Relaxed structures: I41/amd YSi2(001) on Cmcm HfTe5(010)

11 cells of YSi2(001) on 3 of HfTe5(010), with [1-30] along [100]; the film is strained by +0.2% and −4.6% in the plane and +3.1% along its normal. The learned potential PET-MAD placed the film on the substrate, for up to three pairs of terminations. DFT then relaxed up to 6 Å on each side of the interface, with the rest of the substrate held and the rest of the film rigid, and the same atoms of each slab alone.

The interface (12 Hf, 88 Si, 60 Te and 44 Y atoms), relaxed in r2SCAN+rVV10:
204
Lattice="-11.9834 0 0 -3.9945 -13.7101 0 0 0 43.2" pbc="T T F"
Te -13.984 -11.668 7.6
Te -9.989 -11.668 7.6
Te -5.995 -11.668 7.6
Te -13.988 -8.912 7.59
Te -9.994 -8.912 7.59
Te -5.999 -8.912 7.59
Te -11.984 -3.416 8.928
Te -7.99 -3.416 8.928
Te -3.995 -3.416 8.928
Hf -11.989 -10.28 9.281
Hf -7.994 -10.28 9.281
Hf -4 -10.28 9.281
Te -9.992 -5.984 9.624
Te -5.997 -5.984 9.624
Te -2.003 -5.984 9.624
Te -9.994 -0.87 9.626
Te -6 -0.87 9.626
Te -2.005 -0.87 9.626
Te -11.986 -12.823 10.823
Te -7.992 -12.823 10.823
Te -3.997 -12.823 10.823
Te -11.991 -7.738 10.821
Te -7.997 -7.738 10.821
Te -4.002 -7.738 10.821
Hf -9.984 -3.427 11.133
Hf -5.989 -3.427 11.133
Hf -1.995 -3.427 11.133
Te -13.985 -10.268 11.473
Te -9.991 -10.268 11.473
Te -5.996 -10.268 11.473
Te -11.983 -4.807 12.816
Te -7.989 -4.807 12.816
Te -3.994 -4.807 12.816
Te -11.983 -2.048 12.816
Te -7.989 -2.048 12.816
Te -3.994 -2.048 12.816
Te -11.983 -11.662 14.923
Te -7.989 -11.662 14.923
Te -3.994 -11.662 14.923
Te -11.983 -8.903 14.923
Te -7.989 -8.903 14.923
Te -3.994 -8.903 14.923
Te -10.013 -3.469 16.158
Te -5.968 -3.371 16.158
Te -1.999 -3.423 16.197
Hf -13.982 -10.266 16.578
Hf -9.987 -10.281 16.603
Hf -5.991 -10.296 16.577
Te -8.095 -5.987 16.829
Te -3.988 -5.978 16.829
Te -11.99 -0.869 16.831
Te -7.886 -0.863 16.833
Te -11.987 -5.994 16.956
Te -3.997 -0.855 16.955
Te -14.008 -12.808 18.035
Te -5.967 -7.751 18.028
Te -6.011 -12.793 18.135
Te -13.964 -7.768 18.135
Te -10.023 -12.787 18.167
Te -9.954 -7.772 18.162
Hf -7.991 -3.425 18.281
Hf -3.997 -3.458 18.36
Hf -11.985 -3.389 18.36
Te -7.973 -10.313 18.831
Te -3.996 -10.273 18.815
Te -12 -10.242 18.831
Te -6.036 -5.024 19.773
Te -9.942 -1.826 19.77
Te -1.967 -4.838 20.038
Te -2.034 -1.999 20.027
Te -9.984 -4.612 20.16
Te -6.002 -2.238 20.162
Si -5.242 -12.735 22.392
Si -13.648 -11.564 22.404
Si -10.005 -10.254 22.412
Si -6.362 -8.947 22.404
Si -2.781 -7.779 22.391
Si -11.089 -6.617 22.394
Si -4.921 -0.185 22.391
Si -7.434 -5.288 22.498
Si -3.851 -4.011 22.54
Si -12.16 -2.789 22.539
Si -8.583 -1.514 22.496
Y -13.461 -5.302 23.448
Y -7.623 -11.458 23.539
Y -4.013 -10.256 23.518
Y -12.385 -9.054 23.543
Y -9.825 -4.071 23.518
Y -6.188 -2.73 23.512
Y -2.551 -1.502 23.453
Y -11.289 -12.758 23.61
Y -8.719 -7.754 23.616
Y -5.082 -6.481 23.64
Y -10.931 -0.32 23.647
Si -5.292 -12.743 24.715
Si -13.657 -11.511 24.729
Si -10.004 -10.256 24.735
Si -6.35 -9 24.729
Si -2.734 -7.768 24.714
Si -11.128 -6.548 24.711
Si -4.886 -0.253 24.709
Si -7.447 -5.256 24.814
Si -3.789 -3.989 24.828
Si -12.226 -2.814 24.828
Si -8.564 -1.544 24.813
Si -13.098 -13.359 26.038
Si -9.453 -12.121 26.016
Si -5.825 -10.876 25.996
Si -14.183 -9.635 25.997
Si -10.555 -8.392 26.017
Si -6.908 -7.151 26.038
Si -3.254 -5.906 26.023
Si -11.644 -4.703 26.021
Si -4.37 -2.099 26.02
Si -0.776 -0.896 26.023
Si -8.006 -3.4 26.059
Y -7.097 -13.354 27.234
Y -15.456 -12.115 27.226
Y -11.822 -10.874 27.227
Y -8.185 -9.638 27.227
Y -4.551 -8.396 27.227
Y -12.91 -7.157 27.234
Y -9.283 -5.905 27.252
Y -5.633 -4.646 27.265
Y -2.015 -3.4 27.274
Y -10.378 -2.155 27.264
Y -6.729 -0.895 27.252
Si -13.09 -13.371 28.402
Si -9.459 -12.124 28.402
Si -5.827 -10.878 28.402
Si -14.179 -9.632 28.402
Si -10.548 -8.385 28.402
Si -6.917 -7.139 28.402
Si -3.285 -5.892 28.402
Si -11.637 -4.646 28.402
Si -8.006 -3.4 28.402
Si -4.375 -2.153 28.402
Si -0.743 -0.907 28.402
Si -11.272 -12.751 29.741
Si -7.641 -11.505 29.741
Si -4.01 -10.258 29.741
Si -12.362 -9.012 29.741
Si -8.73 -7.765 29.741
Si -5.099 -6.519 29.741
Si -13.451 -5.273 29.741
Si -9.82 -4.026 29.741
Si -6.188 -2.78 29.741
Si -2.557 -1.534 29.741
Si -10.909 -0.287 29.741
Y -5.28 -12.751 30.871
Y -13.633 -11.504 30.871
Y -10.001 -10.258 30.871
Y -6.37 -9.012 30.871
Y -2.738 -7.765 30.871
Y -11.091 -6.519 30.871
Y -7.459 -5.272 30.871
Y -3.828 -4.026 30.871
Y -12.18 -2.78 30.871
Y -8.549 -1.533 30.871
Y -4.917 -0.287 30.871
Si -11.271 -12.751 32.083
Si -7.64 -11.505 32.083
Si -4.008 -10.258 32.083
Si -12.361 -9.012 32.083
Si -8.729 -7.766 32.083
Si -5.098 -6.519 32.083
Si -13.45 -5.273 32.083
Si -9.819 -4.026 32.083
Si -6.187 -2.78 32.083
Si -2.556 -1.534 32.083
Si -10.908 -0.287 32.083
Si -7.093 -13.373 33.368
Si -15.445 -12.127 33.368
Si -11.813 -10.88 33.368
Si -8.182 -9.634 33.368
Si -4.551 -8.387 33.368
Si -12.903 -7.141 33.368
Si -9.272 -5.895 33.368
Si -5.64 -4.648 33.368
Si -2.009 -3.402 33.368
Si -10.361 -2.155 33.368
Si -6.73 -0.909 33.368
Y -13.085 -13.373 34.549
Y -9.453 -12.127 34.549
Y -5.822 -10.88 34.549
Y -14.174 -9.634 34.549
Y -10.543 -8.388 34.549
Y -6.911 -7.141 34.549
Y -3.28 -5.895 34.549
Y -11.632 -4.649 34.549
Y -8.001 -3.402 34.549
Y -4.37 -2.156 34.549
Y -0.738 -0.909 34.549
Si -7.095 -13.374 35.675
Si -15.447 -12.128 35.675
Si -11.816 -10.882 35.675
Si -8.184 -9.635 35.675
Si -4.553 -8.389 35.675
Si -12.905 -7.143 35.675
Si -9.274 -5.896 35.675
Si -5.642 -4.65 35.675
Si -2.011 -3.404 35.675
Si -10.363 -2.157 35.675
Si -6.732 -0.911 35.675

The strained slab of I41/amd YSi2(001) alone (88 Si and 44 Y atoms), relaxed in r2SCAN+rVV10:
132
Lattice="-11.9834 0 0 -3.9945 -13.7101 0 0 0 26.88" pbc="T T F"
Si -5.286 -12.748 6.832
Si -13.637 -11.501 6.832
Si -10.007 -10.255 6.832
Si -6.375 -9.008 6.831
Si -2.743 -7.762 6.832
Si -11.097 -6.516 6.832
Si -7.464 -5.269 6.832
Si -3.833 -4.023 6.832
Si -12.186 -2.777 6.832
Si -8.554 -1.53 6.832
Si -4.923 -0.284 6.832
Y -11.277 -12.747 7.977
Y -7.646 -11.501 7.975
Y -4.014 -10.255 7.975
Y -12.367 -9.008 7.978
Y -8.735 -7.762 7.975
Y -5.104 -6.516 7.975
Y -13.456 -5.269 7.977
Y -9.825 -4.023 7.975
Y -6.193 -2.776 7.976
Y -2.562 -1.53 7.976
Y -10.914 -0.284 7.976
Si -5.285 -12.747 9.138
Si -13.638 -11.501 9.138
Si -10.005 -10.255 9.138
Si -6.375 -9.008 9.138
Si -2.744 -7.762 9.138
Si -11.095 -6.515 9.138
Si -7.464 -5.269 9.138
Si -3.833 -4.023 9.138
Si -12.185 -2.776 9.138
Si -8.554 -1.53 9.138
Si -4.922 -0.284 9.138
Si -13.093 -13.371 10.401
Si -9.461 -12.124 10.401
Si -5.83 -10.878 10.401
Si -14.183 -9.632 10.401
Si -10.55 -8.385 10.401
Si -6.92 -7.139 10.401
Si -3.289 -5.893 10.401
Si -11.64 -4.646 10.401
Si -8.009 -3.4 10.401
Si -4.378 -2.153 10.401
Si -0.746 -0.907 10.401
Y -7.101 -13.371 11.605
Y -15.454 -12.124 11.606
Y -11.822 -10.878 11.605
Y -8.191 -9.631 11.606
Y -4.56 -8.385 11.606
Y -12.912 -7.139 11.605
Y -9.28 -5.892 11.605
Y -5.649 -4.646 11.606
Y -2.017 -3.4 11.605
Y -10.37 -2.153 11.606
Y -6.738 -0.907 11.605
Si -13.093 -13.37 12.768
Si -9.462 -12.123 12.768
Si -5.831 -10.877 12.768
Si -14.183 -9.631 12.768
Si -10.551 -8.384 12.768
Si -6.92 -7.138 12.768
Si -3.289 -5.891 12.768
Si -11.641 -4.645 12.768
Si -8.009 -3.399 12.768
Si -4.378 -2.152 12.768
Si -0.747 -0.906 12.768
Si -11.276 -12.75 14.107
Si -7.644 -11.504 14.107
Si -4.013 -10.257 14.107
Si -12.365 -9.011 14.107
Si -8.734 -7.764 14.107
Si -5.102 -6.518 14.107
Si -13.455 -5.272 14.107
Si -9.823 -4.025 14.107
Si -6.192 -2.779 14.107
Si -2.561 -1.533 14.107
Si -10.913 -0.286 14.107
Y -5.284 -12.75 15.237
Y -13.636 -11.503 15.237
Y -10.005 -10.257 15.237
Y -6.373 -9.011 15.237
Y -2.742 -7.764 15.237
Y -11.094 -6.518 15.237
Y -7.463 -5.272 15.237
Y -3.832 -4.025 15.237
Y -12.183 -2.779 15.237
Y -8.552 -1.532 15.237
Y -4.921 -0.286 15.237
Si -11.275 -12.75 16.449
Si -7.643 -11.504 16.449
Si -4.012 -10.257 16.449
Si -12.364 -9.011 16.449
Si -8.733 -7.765 16.449
Si -5.101 -6.518 16.449
Si -13.453 -5.272 16.449
Si -9.822 -4.026 16.449
Si -6.191 -2.779 16.449
Si -2.559 -1.533 16.449
Si -10.912 -0.286 16.449
Si -7.096 -13.372 17.734
Si -15.448 -12.126 17.734
Si -11.817 -10.879 17.734
Si -8.186 -9.633 17.734
Si -4.554 -8.386 17.734
Si -12.906 -7.14 17.734
Si -9.275 -5.894 17.734
Si -5.644 -4.647 17.734
Si -2.012 -3.401 17.734
Si -10.364 -2.155 17.734
Si -6.733 -0.908 17.734
Y -13.088 -13.372 18.915
Y -9.457 -12.126 18.915
Y -5.825 -10.879 18.915
Y -14.178 -9.633 18.915
Y -10.546 -8.387 18.915
Y -6.915 -7.14 18.915
Y -3.283 -5.894 18.915
Y -11.636 -4.648 18.915
Y -8.004 -3.401 18.915
Y -4.373 -2.155 18.915
Y -0.742 -0.908 18.915
Si -7.098 -13.374 20.041
Si -15.45 -12.127 20.041
Si -11.819 -10.881 20.041
Si -8.188 -9.634 20.041
Si -4.556 -8.388 20.041
Si -12.909 -7.142 20.041
Si -9.277 -5.895 20.041
Si -5.646 -4.649 20.041
Si -2.014 -3.403 20.041
Si -10.367 -2.156 20.041
Si -6.735 -0.91 20.041
